Relaxed structures from a DFT study of RuCp2 adsorbed on Al-terminated RuAl(100) precovered with 5.0 C2H5 per nm²

They can include metastable forms and reference structures, such as a clean host or a free molecule. Learned potentials proposed many of the starting structures, and made any amorphous part.

A slab (Al72C26H50Ru55), relaxed in rev-vdW-DF2 with the first 72 atoms held:
203
Lattice="12.6974 0 0 0 12.6974 0 0 0 30" pbc="T T F"
Al 0 0 6
Al 4.233 0 6
Al 8.465 0 6
Al 2.116 2.116 6
Al 6.349 2.116 6
Al 10.581 2.116 6
Al 0 4.233 6
Al 4.233 4.233 6
Al 8.465 4.233 6
Al 2.116 6.349 6
Al 6.349 6.349 6
Al 10.581 6.349 6
Al 0 8.465 6
Al 4.233 8.465 6
Al 8.465 8.465 6
Al 2.116 10.581 6
Al 6.349 10.581 6
Al 10.581 10.581 6
Ru 2.116 0 7.496
Ru 6.349 0 7.496
Ru 10.581 0 7.496
Ru 0 2.116 7.496
Ru 4.233 2.116 7.496
Ru 8.465 2.116 7.496
Ru 2.116 4.233 7.496
Ru 6.349 4.233 7.496
Ru 10.581 4.233 7.496
Ru 0 6.349 7.496
Ru 4.233 6.349 7.496
Ru 8.465 6.349 7.496
Ru 2.116 8.465 7.496
Ru 6.349 8.465 7.496
Ru 10.581 8.465 7.496
Ru 0 10.581 7.496
Ru 4.233 10.581 7.496
Ru 8.465 10.581 7.496
Al 0 0 8.993
Al 4.233 0 8.993
Al 8.465 0 8.993
Al 2.116 2.116 8.993
Al 6.349 2.116 8.993
Al 10.581 2.116 8.993
Al 0 4.233 8.993
Al 4.233 4.233 8.993
Al 8.465 4.233 8.993
Al 2.116 6.349 8.993
Al 6.349 6.349 8.993
Al 10.581 6.349 8.993
Al 0 8.465 8.993
Al 4.233 8.465 8.993
Al 8.465 8.465 8.993
Al 2.116 10.581 8.993
Al 6.349 10.581 8.993
Al 10.581 10.581 8.993
Ru 2.116 0 10.489
Ru 6.349 0 10.489
Ru 10.581 0 10.489
Ru 0 2.116 10.489
Ru 4.233 2.116 10.489
Ru 8.465 2.116 10.489
Ru 2.116 4.233 10.489
Ru 6.349 4.233 10.489
Ru 10.581 4.233 10.489
Ru 0 6.349 10.489
Ru 4.233 6.349 10.489
Ru 8.465 6.349 10.489
Ru 2.116 8.465 10.489
Ru 6.349 8.465 10.489
Ru 10.581 8.465 10.489
Ru 0 10.581 10.489
Ru 4.233 10.581 10.489
Ru 8.465 10.581 10.489
Al 8.46 4.232 11.95
Al 4.231 -0.001 11.955
Al 8.469 0 11.961
Al 2.12 2.124 11.961
Al 6.349 2.115 11.979
Al 10.579 2.104 11.955
Al 0 4.241 11.977
Al 4.222 4.233 11.96
Al 2.124 6.345 11.979
Al 6.349 6.35 11.983
Al 10.601 6.364 11.969
Al 0 8.467 11.995
Al 4.225 8.466 11.96
Al 8.47 8.467 11.959
Al 2.099 10.567 11.975
Al 6.349 10.583 11.986
Al 10.579 10.58 11.979
Al 0.003 12.692 11.983
Ru 6.349 0 13.531
Ru 0.003 2.124 13.506
Ru 4.26 2.116 13.492
Ru 8.433 2.116 13.498
Ru 6.345 4.234 13.525
Ru 10.604 4.234 13.478
Ru 2.069 4.263 13.529
Ru 4.253 6.345 13.493
Ru 8.447 6.349 13.486
Ru 2.079 8.422 13.526
Ru 6.348 8.468 13.525
Ru 10.617 8.502 13.521
Ru 4.252 10.585 13.494
Ru 8.451 10.585 13.496
Ru 2.086 12.694 13.502
Ru 10.618 12.664 13.512
Ru 0.052 6.342 13.562
Ru 12.651 10.588 13.569
Al 2.135 2.134 14.745
Al 10.565 2.098 14.72
Al 4.21 4.228 14.746
Al 8.484 4.236 14.736
Al 10.588 6.369 14.733
Al 4.213 8.465 14.742
Al 8.485 8.467 14.745
Al 2.108 10.557 14.747
Al 4.21 0.002 14.752
Al 8.488 0 14.756
Al 6.342 2.12 15.05
Al 6.352 6.352 15.041
Al 0.006 0.026 15.068
Al 12.66 4.228 15.07
Al 2.188 6.331 15.079
Al 12.696 8.452 15.08
Al 6.356 10.585 15.055
Al 10.531 10.592 15.067
H 4.28 4.692 16.904
H 8.434 12.12 16.878
H 1.706 1.854 17.02
H 7.925 8.126 17.024
C 0.093 0.353 17.068
C 6.319 2.026 17.064
C 12.352 4.256 17.075
H 11.136 6.096 17.056
C 2.665 6.197 17.058
C 6.539 6.415 17.057
C 0.055 8.492 17.095
C 6.228 10.559 17.076
C 10.147 10.739 17.054
H 4.745 0.501 17.227
H 4.747 8.936 17.187
H 1.129 10.409 17.198
H 11.965 1.047 17.317
H 10.192 4.596 17.258
H 3.327 7.052 17.291
H 9.97 0.199 17.375
H 7.175 1.395 17.365
H 12.228 3.215 17.424
H 2.692 4.034 17.403
H 6.561 5.373 17.43
H 8.698 6.574 17.414
H 9.589 9.831 17.355
H 4.063 10.556 17.416
H 2.239 0.225 17.494
H 4.183 2.152 17.534
H 6.532 3.026 17.491
C 3.354 4.91 17.497
C 11.146 5.082 17.525
H 5.631 6.868 17.493
H 0.203 7.466 17.468
H 11.759 8.794 17.463
H 2.143 8.981 17.508
H 7.105 10.031 17.487
H 6.313 11.595 17.451
C 9.372 11.979 17.476
C 1.402 0.937 17.587
H 0.56 4.632 17.579
C 7.776 7.159 17.561
C 4.95 9.936 17.633
H 11.088 10.708 17.625
H 12.568 12.128 17.628
C 5.037 1.473 17.684
H 1.771 6.346 17.684
C 1.139 9.403 17.672
H 9.082 2.673 18.245
H 3.727 4.935 18.538
H 9.003 11.947 18.515
H 1.356 1.267 18.64
H 11.11 5.277 18.611
H 7.727 7.44 18.628
H 4.976 9.771 18.725
H 5.114 1.278 18.77
H 1.04 9.584 18.757
C 9.267 2.334 19.263
H 6.984 5.371 19.626
H 7.404 1.162 19.741
H 11.31 3.165 19.723
C 10.441 2.595 20.044
C 8.377 1.532 20.053
H 9.379 6.262 20.547
C 7.413 5.163 20.602
Ru 8.69 3.445 21.047
C 8.678 5.631 21.09
C 9.002 1.3 21.323
C 10.275 1.959 21.317
H 5.836 3.887 21.575
C 6.804 4.378 21.635
H 8.585 0.722 22.143
H 10.993 1.968 22.133
C 8.85 5.136 22.424
C 7.691 4.361 22.761
H 9.703 5.322 23.07
H 7.514 3.855 23.706

A slab (Al72C26H50Ru55), relaxed in rev-vdW-DF2 with the first 72 atoms held:
203
Lattice="12.6974 0 0 0 12.6974 0 0 0 30" pbc="T T F"
Al 0 0 6
Al 4.233 0 6
Al 8.465 0 6
Al 2.116 2.116 6
Al 6.349 2.116 6
Al 10.581 2.116 6
Al 0 4.233 6
Al 4.233 4.233 6
Al 8.465 4.233 6
Al 2.116 6.349 6
Al 6.349 6.349 6
Al 10.581 6.349 6
Al 0 8.465 6
Al 4.233 8.465 6
Al 8.465 8.465 6
Al 2.116 10.581 6
Al 6.349 10.581 6
Al 10.581 10.581 6
Ru 2.116 0 7.496
Ru 6.349 0 7.496
Ru 10.581 0 7.496
Ru 0 2.116 7.496
Ru 4.233 2.116 7.496
Ru 8.465 2.116 7.496
Ru 2.116 4.233 7.496
Ru 6.349 4.233 7.496
Ru 10.581 4.233 7.496
Ru 0 6.349 7.496
Ru 4.233 6.349 7.496
Ru 8.465 6.349 7.496
Ru 2.116 8.465 7.496
Ru 6.349 8.465 7.496
Ru 10.581 8.465 7.496
Ru 0 10.581 7.496
Ru 4.233 10.581 7.496
Ru 8.465 10.581 7.496
Al 0 0 8.993
Al 4.233 0 8.993
Al 8.465 0 8.993
Al 2.116 2.116 8.993
Al 6.349 2.116 8.993
Al 10.581 2.116 8.993
Al 0 4.233 8.993
Al 4.233 4.233 8.993
Al 8.465 4.233 8.993
Al 2.116 6.349 8.993
Al 6.349 6.349 8.993
Al 10.581 6.349 8.993
Al 0 8.465 8.993
Al 4.233 8.465 8.993
Al 8.465 8.465 8.993
Al 2.116 10.581 8.993
Al 6.349 10.581 8.993
Al 10.581 10.581 8.993
Ru 2.116 0 10.489
Ru 6.349 0 10.489
Ru 10.581 0 10.489
Ru 0 2.116 10.489
Ru 4.233 2.116 10.489
Ru 8.465 2.116 10.489
Ru 2.116 4.233 10.489
Ru 6.349 4.233 10.489
Ru 10.581 4.233 10.489
Ru 0 6.349 10.489
Ru 4.233 6.349 10.489
Ru 8.465 6.349 10.489
Ru 2.116 8.465 10.489
Ru 6.349 8.465 10.489
Ru 10.581 8.465 10.489
Ru 0 10.581 10.489
Ru 4.233 10.581 10.489
Ru 8.465 10.581 10.489
Al 4.235 0.016 11.964
Al 2.133 2.12 11.961
Al 6.341 2.123 11.987
Al 10.584 2.105 11.953
Al 0.002 4.236 11.982
Al 4.228 4.228 11.985
Al 8.445 4.233 11.959
Al 2.125 6.342 11.959
Al 6.349 6.339 11.982
Al 10.584 6.364 11.962
Al 4.234 8.454 11.955
Al 8.48 8.469 11.96
Al 12.691 8.473 11.986
Al 2.098 10.582 11.96
Al 6.35 10.584 11.983
Al 10.578 10.577 11.985
Al 0 12.687 11.983
Al 8.471 12.69 11.958
Ru 2.093 -0.001 13.485
Ru 0.007 2.118 13.503
Ru 8.438 2.116 13.473
Ru 4.279 2.157 13.548
Ru 2.102 4.232 13.507
Ru 10.597 4.233 13.49
Ru 0.001 6.346 13.52
Ru 4.278 6.313 13.519
Ru 8.442 6.347 13.481
Ru 2.087 8.465 13.478
Ru 6.355 8.466 13.505
Ru 10.627 8.504 13.543
Ru 4.25 10.583 13.493
Ru 8.45 10.581 13.507
Ru 6.349 12.692 13.523
Ru 10.623 12.662 13.516
Ru 6.304 4.236 13.581
Ru 12.653 10.583 13.582
Al 8.486 0.004 14.744
Al 2.138 2.115 14.75
Al 10.565 2.098 14.715
Al 8.462 4.232 14.741
Al 2.138 6.353 14.742
Al 10.564 6.365 14.745
Al 4.216 8.446 14.718
Al 8.487 8.464 14.746
Al 2.114 10.582 14.743
Al 4.216 0.017 14.751
Al 12.685 4.226 15.04
Al 0.019 0.021 15.063
Al 6.382 2.1 15.073
Al 4.183 4.251 15.089
Al 6.377 6.369 15.068
Al 0.025 8.447 15.078
Al 6.341 10.571 15.052
Al 10.532 10.597 15.083
H 8.564 12.237 16.935
H 1.758 1.858 17.007
C 12.48 4.245 17.049
H 2.245 5.932 16.953
H 8.107 8.215 17.017
C 0.184 0.315 17.064
C 6.633 2.058 17.078
C 3.843 4.41 17.086
C 6.572 6.636 17.072
C 0.251 8.385 17.087
C 6.105 10.568 17.062
C 10.192 10.748 17.079
H 4.868 12.392 17.14
H 7.794 3.925 17.208
H 11.193 6.029 17.164
H 8.775 2.444 17.337
H 10.323 4.486 17.349
H 1.335 10.294 17.254
H 3.95 10.876 17.322
H 2.353 0.222 17.381
H 10.138 0.212 17.428
H 6.752 1.012 17.411
H 12.062 0.995 17.365
H 12.438 3.199 17.404
H 3.22 3.547 17.391
H 3.829 6.571 17.447
H 8.749 6.589 17.357
H 0.419 7.336 17.394
H 5.744 7.291 17.399
H 2.375 8.852 17.351
H 6 9.517 17.389
H 9.588 9.872 17.384
C 1.505 0.908 17.544
H 5.696 2.404 17.544
H 0.701 4.667 17.488
C 3.167 5.698 17.544
C 7.887 7.251 17.54
C 9.49 12.026 17.529
C 7.801 2.887 17.613
H 4.791 4.295 17.639
C 11.267 5.003 17.591
H 6.415 5.68 17.599
H 11.992 8.675 17.557
C 1.385 9.252 17.639
H 11.142 10.653 17.629
H 7.023 10.931 17.553
C 4.905 11.366 17.576
H 12.695 12.071 17.608
H 1.507 1.197 18.61
H 2.81 5.665 18.59
H 7.895 7.52 18.611
H 9.127 11.998 18.573
H 7.8 2.998 18.712
H 11.289 5.146 18.687
H 1.384 9.338 18.74
H 4.914 11.523 18.669
H 3.971 1.713 18.816
H 1.054 3.846 19.425
C 4.1 1.604 19.888
H 5.375 3.382 20.416
H 2.963 12.413 20.352
C 1.158 3.653 20.49
C 3.568 0.549 20.701
C 4.845 2.487 20.736
H 12.659 1.766 20.771
C 0.579 2.551 21.202
H 2.424 5.373 21.206
Ru 2.756 2.458 21.383
C 1.88 4.459 21.431
C 3.984 0.781 22.054
C 4.772 1.98 22.076
C 0.945 2.675 22.583
C 1.748 3.855 22.725
H 3.751 0.155 22.911
H 5.24 2.42 22.952
H 0.655 2 23.384
H 2.174 4.229 23.651

A slab (Al72C26H50Ru55), relaxed in rev-vdW-DF2 with the first 72 atoms held:
203
Lattice="12.6974 0 0 0 12.6974 0 0 0 30" pbc="T T F"
Al 0 0 6
Al 4.233 0 6
Al 8.465 0 6
Al 2.116 2.116 6
Al 6.349 2.116 6
Al 10.581 2.116 6
Al 0 4.233 6
Al 4.233 4.233 6
Al 8.465 4.233 6
Al 2.116 6.349 6
Al 6.349 6.349 6
Al 10.581 6.349 6
Al 0 8.465 6
Al 4.233 8.465 6
Al 8.465 8.465 6
Al 2.116 10.581 6
Al 6.349 10.581 6
Al 10.581 10.581 6
Ru 2.116 0 7.496
Ru 6.349 0 7.496
Ru 10.581 0 7.496
Ru 0 2.116 7.496
Ru 4.233 2.116 7.496
Ru 8.465 2.116 7.496
Ru 2.116 4.233 7.496
Ru 6.349 4.233 7.496
Ru 10.581 4.233 7.496
Ru 0 6.349 7.496
Ru 4.233 6.349 7.496
Ru 8.465 6.349 7.496
Ru 2.116 8.465 7.496
Ru 6.349 8.465 7.496
Ru 10.581 8.465 7.496
Ru 0 10.581 7.496
Ru 4.233 10.581 7.496
Ru 8.465 10.581 7.496
Al 0 0 8.993
Al 4.233 0 8.993
Al 8.465 0 8.993
Al 2.116 2.116 8.993
Al 6.349 2.116 8.993
Al 10.581 2.116 8.993
Al 0 4.233 8.993
Al 4.233 4.233 8.993
Al 8.465 4.233 8.993
Al 2.116 6.349 8.993
Al 6.349 6.349 8.993
Al 10.581 6.349 8.993
Al 0 8.465 8.993
Al 4.233 8.465 8.993
Al 8.465 8.465 8.993
Al 2.116 10.581 8.993
Al 6.349 10.581 8.993
Al 10.581 10.581 8.993
Ru 2.116 0 10.489
Ru 6.349 0 10.489
Ru 10.581 0 10.489
Ru 0 2.116 10.489
Ru 4.233 2.116 10.489
Ru 8.465 2.116 10.489
Ru 2.116 4.233 10.489
Ru 6.349 4.233 10.489
Ru 10.581 4.233 10.489
Ru 0 6.349 10.489
Ru 4.233 6.349 10.489
Ru 8.465 6.349 10.489
Ru 2.116 8.465 10.489
Ru 6.349 8.465 10.489
Ru 10.581 8.465 10.489
Ru 0 10.581 10.489
Ru 4.233 10.581 10.489
Ru 8.465 10.581 10.489
Al 4.236 0.015 11.963
Al 2.132 2.12 11.961
Al 6.342 2.124 11.988
Al 10.583 2.105 11.953
Al 0.003 4.236 11.982
Al 4.228 4.229 11.986
Al 8.446 4.233 11.96
Al 2.124 6.341 11.96
Al 6.348 6.34 11.982
Al 10.584 6.363 11.962
Al 4.234 8.453 11.955
Al 8.48 8.469 11.961
Al 12.691 8.47 11.986
Al 2.099 10.582 11.959
Al 6.351 10.583 11.983
Al 10.576 10.576 11.985
Al 0 12.688 11.983
Al 8.471 12.69 11.959
Ru 2.094 -0.001 13.483
Ru 0.006 2.12 13.503
Ru 8.437 2.115 13.476
Ru 4.276 2.154 13.543
Ru 2.1 4.231 13.511
Ru 10.599 4.233 13.491
Ru 0.001 6.343 13.522
Ru 4.277 6.312 13.521
Ru 8.442 6.348 13.483
Ru 2.088 8.464 13.476
Ru 6.355 8.468 13.507
Ru 10.627 8.501 13.54
Ru 4.25 10.582 13.491
Ru 8.449 10.58 13.51
Ru 6.349 12.692 13.521
Ru 10.622 12.661 13.516
Ru 6.305 4.238 13.579
Ru 12.656 10.581 13.576
Al 4.216 0.017 14.749
Al 8.485 0.002 14.746
Al 10.565 2.097 14.716
Al 8.462 4.233 14.74
Al 2.137 6.351 14.745
Al 10.564 6.365 14.747
Al 4.216 8.447 14.717
Al 8.488 8.464 14.748
Al 2.114 10.582 14.74
Al 2.136 2.114 14.75
Al 0.021 0.019 15.056
Al 6.374 2.103 15.065
Al 4.186 4.245 15.085
Al 12.685 4.225 15.055
Al 6.375 6.372 15.069
Al 0.027 8.446 15.075
Al 6.336 10.575 15.054
Al 10.539 10.591 15.077
H 1.689 1.937 16.963
H 2.221 5.857 16.954
H 8.056 8.276 17.006
H 8.574 12.172 16.982
C 0.185 0.327 17.053
C 6.596 2.021 17.071
C 12.428 4.236 17.065
C 3.863 4.387 17.085
H 11.206 6.072 17.127
C 6.557 6.663 17.071
C 0.268 8.379 17.084
C 6.066 10.607 17.066
C 10.236 10.724 17.075
H 4.82 12.43 17.054
H 1.338 10.297 17.246
H 7.704 3.91 17.283
H 10.273 4.563 17.293
H 2.389 8.863 17.339
H 3.91 10.918 17.307
H 10.146 0.189 17.416
H 2.355 0.337 17.387
H 6.746 0.963 17.351
H 12.033 0.968 17.355
H 8.723 2.454 17.377
H 12.31 3.189 17.399
H 3.27 3.504 17.391
H 3.786 6.546 17.45
H 8.734 6.667 17.364
H 0.45 7.332 17.384
H 5.713 7.303 17.388
H 5.947 9.563 17.41
H 9.655 9.837 17.39
C 1.475 0.989 17.522
H 5.642 2.311 17.543
C 3.149 5.655 17.546
C 7.857 7.311 17.537
C 4.862 11.424 17.54
C 9.524 11.988 17.545
H 4.82 4.301 17.627
H 0.646 4.595 17.565
C 11.227 5.045 17.561
H 6.419 5.71 17.61
H 12.01 8.656 17.563
C 1.397 9.255 17.631
H 11.2 10.644 17.603
H 6.98 10.972 17.566
H 0.048 12.08 17.606
C 7.734 2.862 17.653
H 1.454 1.307 18.578
H 2.791 5.612 18.591
H 7.857 7.592 18.606
H 4.868 11.643 18.622
H 9.212 11.952 18.603
H 11.218 5.198 18.655
H 1.4 9.342 18.732
H 7.711 2.933 18.756
H 4.03 1.671 19.027
H 7.354 0.384 19.379
C 3.854 1.518 20.089
H 2.946 12.153 20.172
C 7.182 0.176 20.432
H 6.342 10.785 20.411
C 3.287 0.347 20.695
H 4.572 3.449 20.991
C 6.636 11.666 20.978
C 4.144 2.459 21.13
H 7.881 2.068 21.433
Ru 5.314 0.645 21.451
C 7.453 1.073 21.518
C 3.231 0.565 22.111
C 3.761 1.87 22.38
C 6.563 11.818 22.402
C 7.068 0.42 22.736
H 2.843 12.565 22.849
H 6.199 11.074 23.106
H 3.846 2.335 23.358
H 7.154 0.835 23.737
